Relaxed crystal structures

Al2RhSe5 (R-3m), relaxed in r2SCAN+rVV10:
{"group": "R-3m", "cell": {"a": 3.775, "c": 44.731}, "sites": [["Al", "6c", 0, 0, 0.4497], ["Rh", "3a", 0, 0, 0], ["Se", "3b", 0, 0, 0.5], ["Se", "6c", 0, 0, 0.241], ["Se", "6c", 0, 0, 0.3602]]}

Al2RhSe5 (Pbam), relaxed in r2SCAN+rVV10:
{"group": "Pbam", "cell": {"a": 9.797, "b": 19.782, "c": 3.779}, "sites": [["Rh", "4h", 0.1021, 0.1159, 0.5], ["Al", "4g", 0.2705, 0.9572, 0], ["Al", "4g", 0.2191, 0.7878, 0], ["Se", "4g", -0.019, 0.0627, 0], ["Se", "4g", 0.2358, 0.1668, 0], ["Se", "4h", 0.2972, 0.0307, 0.5], ["Se", "4h", 0.938, 0.2147, 0.5], ["Se", "4g", 0.4027, 0.8619, 0]]}

Al2RhSe5 (Pmn21), relaxed in r2SCAN+rVV10:
{"group": "Pmn2_1", "cell": {"a": 3.788, "b": 30.753, "c": 6.227}, "sites": [["Rh", "2a", 0, 0.0374, 0], ["Rh", "2a", 0.5, 0.1159, 0.4722], ["Al", "2a", 0, 0.1869, -0.0152], ["Al", "2a", 0.5, 0.302, 0.1334], ["Al", "2a", 0.5, 0.3657, 0.6373], ["Al", "2a", 0, 0.4769, 0.6237], ["Se", "2a", 0, 0.0081, 0.3692], ["Se", "2a", 0.5, 0.0859, 0.1074], ["Se", "2a", 0, 0.0735, 0.6177], ["Se", "2a", 0.5, 0.1754, 0.7627], ["Se", "2a", 0, 0.1644, 0.3497], ["Se", "2a", 0, 0.265, 0.9741], ["Se", "2a", 0.5, 0.2951, 0.5056], ["Se", "2a", 0.5, 0.374, 1.0077], ["Se", "2a", 0, 0.4065, 0.4793], ["Se", "2a", 0, 0.479, 1.0152]]}

Al2Se3 (Cmc21), no spin, relaxed in r2SCAN+rVV10:
{"group": "Cmc2_1", "cell": {"a": 3.839, "b": 20.117, "c": 6.35}, "sites": [["Al", "4a", 0, 0.0469, 0.637], ["Al", "4a", 0.5, 0.2161, 0.6226], ["Se", "4a", 0, 0.0598, 0.0003], ["Se", "4a", 0.5, 0.1083, 0.4811], ["Se", "4a", 0.5, 0.2184, 0.0092]]}

Al2Se3 (Pmmn), no spin, relaxed in r2SCAN+rVV10:
{"group": "Pmmn", "origin": 2, "cell": {"a": 12, "b": 3.811, "c": 5.666}, "sites": [["Al", "4f", 0.1035, 0.25, 0.0321], ["Se", "4f", 0.0778, 0.75, 0.7666], ["Se", "2a", 0.25, 0.25, 0.2954]]}

Al2RhSe5 (Cmcm), relaxed in r2SCAN+rVV10:
{"group": "Cmcm", "cell": {"a": 3.764, "b": 22.578, "c": 18.479}, "sites": [["Rh", "8f", 0, 0.3838, 0.9924], ["Al", "8f", 0, 0.9102, 0.1549], ["Al", "8f", 0, 0.8529, 0.8458], ["Se", "8f", 0, 0.9479, 0.0269], ["Se", "8f", 0, 0.8122, 0.9657], ["Se", "8f", 0, 0.348, 0.1259], ["Se", "8f", 0, 0.4189, 0.8631], ["Se", "4c", 0, 0.9764, 0.25], ["Se", "4c", 0, 0.2146, 0.25]]}

Al2RhSe5 (P21/m), relaxed in r2SCAN+rVV10:
{"group": "P2_1/m", "cell": {"a": 85.898, "b": 3.78, "c": 5.933, "beta": 91.61}, "sites": [["Rh", "2e", 0.0184, 0.25, 0.0804], ["Rh", "2e", 0.0475, 0.75, 0.5746], ["Rh", "2e", 0.0756, 0.25, 0.0886], ["Rh", "2e", 0.1035, 0.75, 0.6042], ["Rh", "2e", 0.1329, 0.25, 0.0897], ["Al", "2e", 0.1662, 0.75, 0.2144], ["Al", "2e", 0.2092, 0.75, 0.3359], ["Al", "2e", 0.2379, 0.25, 0.4234], ["Al", "2e", 0.2782, 0.25, 0.4437], ["Al", "2e", 0.307, 0.75, 0.3847], ["Al", "2e", 0.3474, 0.75, 0.4019], ["Al", "2e", 0.3761, 0.25, 0.4857], ["Al", "2e", 0.4165, 0.25, 0.502], ["Al", "2e", 0.4453, 0.75, 0.4421], ["Al", "2e", 0.4856, 0.75, 0.4583], ["Se", "2e", -0.002, 0.25, 0.7725], ["Se", "2e", 0.0298, 0.25, 0.4638], ["Se", "2e", 0.0338, 0.75, 0.9423], ["Se", "2e", 0.0581, 0.75, 0.2002], ["Se", "2e", 0.0638, 0.25, 0.7083], ["Se", "2e", 0.0872, 0.25, 0.4686], ["Se", "2e", 0.0932, 0.75, 0.9783], ["Se", "2e", 0.1178, 0.75, 0.2372], ["Se", "2e", 0.121, 0.25, 0.7111], ["Se", "2e", 0.1551, 0.25, 0.4051], ["Se", "2e", 0.1475, 0.75, 0.9062], ["Se", "2e", 0.1904, 0.75, 0.0527], ["Se", "2e", 0.2122, 0.25, 0.5938], ["Se", "2e", 0.235, 0.75, 0.1649], ["Se", "2e", 0.258, 0.25, 0.6912], ["Se", "2e", 0.2815, 0.75, 0.1873], ["Se", "2e", 0.3037, 0.25, 0.641], ["Se", "2e", 0.3272, 0.75, 0.1368], ["Se", "2e", 0.3506, 0.25, 0.6611], ["Se", "2e", 0.3729, 0.75, 0.2266], ["Se", "2e", 0.3963, 0.25, 0.7506], ["Se", "2e", 0.4197, 0.75, 0.2456], ["Se", "2e", 0.442, 0.25, 0.6985], ["Se", "2e", 0.4654, 0.75, 0.1936], ["Se", "2e", 0.4888, 0.25, 0.7174]]}

Al2RhSe5 (P21/c), relaxed in r2SCAN+rVV10:
{"group": "P2_1/a", "cell": {"a": 6.386, "b": 16.572, "c": 6.536, "beta": 92.52}, "sites": [["Rh", "4e", 0.2486, 0.4422, 0.9589], ["Al", "4e", 0.2374, 0.0621, 0.4572], ["Al", "4e", 0.2034, 0.3061, 0.4152], ["Se", "4e", 0.4469, -0.0032, 0.7569], ["Se", "4e", 0.3849, 0.4138, 0.6082], ["Se", "4e", 0.3775, 0.1936, 0.5786], ["Se", "4e", 0.1154, 0.085, 0.0989], ["Se", "4e", 0.2069, 0.2996, 0.0526]]}

Al2RhSe4Br (P21/c), no spin, relaxed in r2SCAN+rVV10:
{"group": "P2_1/a", "cell": {"a": 6.485, "b": 17.175, "c": 6.448, "beta": 93.48}, "sites": [["Rh", "4e", 0.2564, 0.4485, 0.961], ["Al", "4e", 0.2379, 0.0624, 0.4653], ["Al", "4e", 0.2049, 0.3079, 0.4354], ["Se", "4e", 0.4437, -0.0006, 0.7547], ["Se", "4e", 0.3879, 0.4147, 0.6089], ["Se", "4e", 0.3755, 0.1945, 0.5777], ["Se", "4e", 0.1173, 0.0798, 0.1019], ["Br", "4e", 0.1699, 0.3056, 0.0707]]}

Al2RhSe5 (Pmn21), relaxed in r2SCAN+rVV10:
{"group": "Pmn2_1", "cell": {"a": 3.791, "b": 84.525, "c": 5.816}, "sites": [["Rh", "2a", 0, 0.016, 0.0043], ["Rh", "2a", 0.5, 0.0465, 0.5176], ["Rh", "2a", 0, 0.0748, 0.0156], ["Rh", "2a", 0.5, 0.1037, 0.5], ["Rh", "2a", 0, 0.1399, 0.6487], ["Al", "2a", 0.5, 0.1724, 0.7235], ["Al", "2a", 0.5, 0.2173, 0.7681], ["Al", "2a", 0, 0.2408, 0.2685], ["Al", "2a", 0, 0.2845, 0.2645], ["Al", "2a", 0.5, 0.3088, 0.7647], ["Al", "2a", 0.5, 0.3524, 0.7657], ["Al", "2a", 0, 0.3765, 0.2657], ["Al", "2a", 0, 0.4202, 0.2657], ["Al", "2a", 0.5, 0.4443, 0.7657], ["Al", "2a", 0.5, 0.4879, 0.7657], ["Se", "2a", 0, 0.0011, 0.3793], ["Se", "2a", 0.5, 0.0329, 0.139], ["Se", "2a", 0, 0.0286, 0.6274], ["Se", "2a", 0.5, 0.0579, 0.8954], ["Se", "2a", 0, 0.0636, 0.3959], ["Se", "2a", 0, 0.0883, 0.6428], ["Se", "2a", 0.5, 0.0927, 0.1159], ["Se", "2a", 0.5, 0.1249, 0.8088], ["Se", "2a", 0, 0.1202, 0.3475], ["Se", "2a", 0, 0.1633, -0.0573], ["Se", "2a", 0.5, 0.1527, 0.4272], ["Se", "2a", 0.5, 0.1962, 0.5169], ["Se", "2a", 0, 0.217, 0.0307], ["Se", "2a", 0.5, 0.2412, 0.5311], ["Se", "2a", 0, 0.2626, 0.025], ["Se", "2a", 0.5, 0.285, 0.5271], ["Se", "2a", 0, 0.3083, 0.0272], ["Se", "2a", 0.5, 0.3306, 0.5244], ["Se", "2a", 0, 0.3528, 0.0283], ["Se", "2a", 0.5, 0.3762, 0.5283], ["Se", "2a", 0, 0.3983, 0.0249], ["Se", "2a", 0.5, 0.4205, 0.5283], ["Se", "2a", 0, 0.4439, 0.0283], ["Se", "2a", 0.5, 0.4661, 0.5249], ["Se", "2a", 0, 0.4883, 0.0284]]}

Al2RhSe5 (P21/m), relaxed in r2SCAN+rVV10:
{"group": "P2_1/m", "cell": {"a": 68.988, "b": 3.771, "c": 5.929, "beta": 91.81}, "sites": [["Rh", "2e", 0.023, 0.25, 0.0823], ["Rh", "2e", 0.0591, 0.75, 0.5774], ["Rh", "2e", 0.0924, 0.25, 0.0879], ["Rh", "2e", 0.1287, 0.75, 0.6266], ["Al", "2e", 0.1702, 0.25, 0.5267], ["Al", "2e", 0.2239, 0.25, 0.4408], ["Al", "2e", 0.2597, 0.75, 0.3785], ["Al", "2e", 0.3099, 0.75, 0.3935], ["Al", "2e", 0.3457, 0.25, 0.4781], ["Al", "2e", 0.396, 0.25, 0.4963], ["Al", "2e", 0.4318, 0.75, 0.4381], ["Al", "2e", 0.4821, 0.75, 0.4571], ["Se", "2e", 0.9976, 0.25, 0.7724], ["Se", "2e", 0.0369, 0.25, 0.4673], ["Se", "2e", 0.0424, 0.75, 0.945], ["Se", "2e", 0.0718, 0.75, 0.2041], ["Se", "2e", 0.0798, 0.25, 0.7057], ["Se", "2e", 0.1096, 0.25, 0.4679], ["Se", "2e", 0.1143, 0.75, 0.9969], ["Se", "2e", 0.1563, 0.75, 0.3269], ["Se", "2e", 0.1471, 0.25, 0.8208], ["Se", "2e", 0.2005, 0.25, 0.7077], ["Se", "2e", 0.2277, 0.75, 0.1848], ["Se", "2e", 0.2561, 0.25, 0.635], ["Se", "2e", 0.2847, 0.75, 0.1281], ["Se", "2e", 0.314, 0.25, 0.6534], ["Se", "2e", 0.3417, 0.75, 0.2183], ["Se", "2e", 0.3709, 0.25, 0.7439], ["Se", "2e", 0.4001, 0.75, 0.2395], ["Se", "2e", 0.4278, 0.25, 0.6949], ["Se", "2e", 0.457, 0.75, 0.1908], ["Se", "2e", 0.4861, 0.25, 0.7171]]}

Al2RhSe5 (Pm), relaxed in r2SCAN+rVV10:
{"group": "Pm", "cell": {"a": 86.061, "b": 3.773, "c": 5.907, "beta": 89.3}, "sites": [["Rh", "1a", 0.0185, 0, 0.071], ["Rh", "1b", 0.0475, 0.5, 0.5479], ["Rh", "1a", 0.0742, 0, 0.0415], ["Rh", "1b", 0.1033, 0.5, 0.5615], ["Rh", "1a", 0.8319, 0, 0.8433], ["Rh", "1b", 0.8676, 0.5, 0.979], ["Rh", "1a", 0.8962, 0, 0.4583], ["Rh", "1b", 0.9244, 0.5, 0.9558], ["Rh", "1a", 0.9525, 0, 0.4528], ["Rh", "1b", 0.9817, 0.5, 0.9308], ["Al", "1a", 0.1367, 0, 0.4418], ["Al", "1a", 0.1797, 0, 0.3323], ["Al", "1b", 0.2084, 0.5, 0.2529], ["Al", "1b", 0.2486, 0.5, 0.2426], ["Al", "1a", 0.2774, 0, 0.3082], ["Al", "1a", 0.3177, 0, 0.3005], ["Al", "1b", 0.3464, 0.5, 0.224], ["Al", "1b", 0.3867, 0.5, 0.2167], ["Al", "1a", 0.4155, 0, 0.2828], ["Al", "1a", 0.4558, 0, 0.2754], ["Al", "1b", 0.4845, 0.5, 0.1989], ["Al", "1b", 0.5248, 0.5, 0.1914], ["Al", "1a", 0.5536, 0, 0.2573], ["Al", "1a", 0.5939, 0, 0.2497], ["Al", "1b", 0.6226, 0.5, 0.1724], ["Al", "1b", 0.663, 0.5, 0.1614], ["Al", "1a", 0.6919, 0, 0.2195], ["Al", "1a", 0.7335, 0, 0.2316], ["Al", "1b", 0.756, 0.5, 0.727], ["Al", "1b", 0.8002, 0.5, 0.774], ["Se", "1a", 0.9981, 0, 0.7735], ["Se", "1b", 0.0021, 0.5, 0.2276], ["Se", "1a", 0.0297, 0, 0.4496], ["Se", "1b", 0.0341, 0.5, 0.9241], ["Se", "1b", 0.0577, 0.5, 0.1677], ["Se", "1a", 0.0641, 0, 0.6651], ["Se", "1a", 0.0881, 0, 0.4125], ["Se", "1b", 0.0918, 0.5, 0.9398], ["Se", "1b", 0.1256, 0.5, 0.248], ["Se", "1a", 0.1181, 0, 0.7474], ["Se", "1a", 0.1608, 0, 0.6107], ["Se", "1b", 0.1828, 0.5, 0.0737], ["Se", "1a", 0.2054, 0, 0.512], ["Se", "1b", 0.2284, 0.5, 0.9894], ["Se", "1a", 0.252, 0, 0.5011], ["Se", "1b", 0.2741, 0.5, 0.0498], ["Se", "1a", 0.2976, 0, 0.5616], ["Se", "1b", 0.321, 0.5, 0.0408], ["Se", "1a", 0.3432, 0, 0.4836], ["Se", "1b", 0.3666, 0.5, 0.963], ["Se", "1a", 0.39, 0, 0.4752], ["Se", "1b", 0.4122, 0.5, 0.0243], ["Se", "1a", 0.4356, 0, 0.5365], ["Se", "1b", 0.459, 0.5, 0.0158], ["Se", "1a", 0.4812, 0, 0.4585], ["Se", "1b", 0.5047, 0.5, 0.9378], ["Se", "1a", 0.5281, 0, 0.4498], ["Se", "1b", 0.5503, 0.5, 0.9988], ["Se", "1a", 0.5737, 0, 0.511], ["Se", "1b", 0.5971, 0.5, 0.9901], ["Se", "1a", 0.6193, 0, 0.4322], ["Se", "1b", 0.6426, 0.5, 0.9103], ["Se", "1a", 0.6665, 0, 0.4186], ["Se", "1b", 0.6882, 0.5, 0.9632], ["Se", "1a", 0.7121, 0, 0.4742], ["Se", "1b", 0.7327, 0.5, 0.9703], ["Se", "1a", 0.7567, 0, 0.4665], ["Se", "1b", 0.7764, 0.5, 0.9752], ["Se", "1a", 0.8092, 0, 0.5559], ["Se", "1b", 0.8192, 0.5, 0.0652], ["Se", "1b", 0.8467, 0.5, 0.6809], ["Se", "1a", 0.8514, 0, 0.1346], ["Se", "1b", 0.8785, 0.5, 0.3582], ["Se", "1a", 0.8827, 0, 0.8313], ["Se", "1a", 0.907, 0, 0.0768], ["Se", "1b", 0.9126, 0.5, 0.5813], ["Se", "1b", 0.9362, 0.5, 0.3298], ["Se", "1a", 0.9419, 0, 0.8341], ["Se", "1a", 0.9663, 0, 0.0778], ["Se", "1b", 0.9702, 0.5, 0.5531]]}

Al2RhSe5 (C2/m), relaxed in r2SCAN+rVV10:
{"group": "C2/m", "cell": {"a": 13.99, "b": 3.713, "c": 13.725, "beta": 102.04}, "sites": [["Al", "4i", 0.1778, 0, 0.299], ["Al", "4i", 0.1833, 0, 0.9156], ["Rh", "4i", 0.4844, 0, 0.3207], ["Se", "4i", 0.0143, 0, 0.2043], ["Se", "4i", 0.0598, 0, 0.5771], ["Se", "4i", 0.314, 0, 0.2175], ["Se", "4i", 0.3358, 0, 0.5966], ["Se", "4i", 0.361, 0, 0.9807]]}

Al2RhSe5 (C2/m), relaxed in r2SCAN:
{"group": "C2/m", "cell": {"a": 14.099, "b": 3.726, "c": 13.868, "beta": 102.28}, "sites": [["Al", "4i", 0.1767, 0, 0.2977], ["Al", "4i", 0.1848, 0, 0.9148], ["Rh", "4i", 0.4838, 0, 0.3211], ["Se", "4i", 0.0129, 0, 0.2061], ["Se", "4i", 0.0591, 0, 0.577], ["Se", "4i", 0.313, 0, 0.218], ["Se", "4i", 0.3367, 0, 0.5991], ["Se", "4i", 0.3604, 0, 0.9835]]}
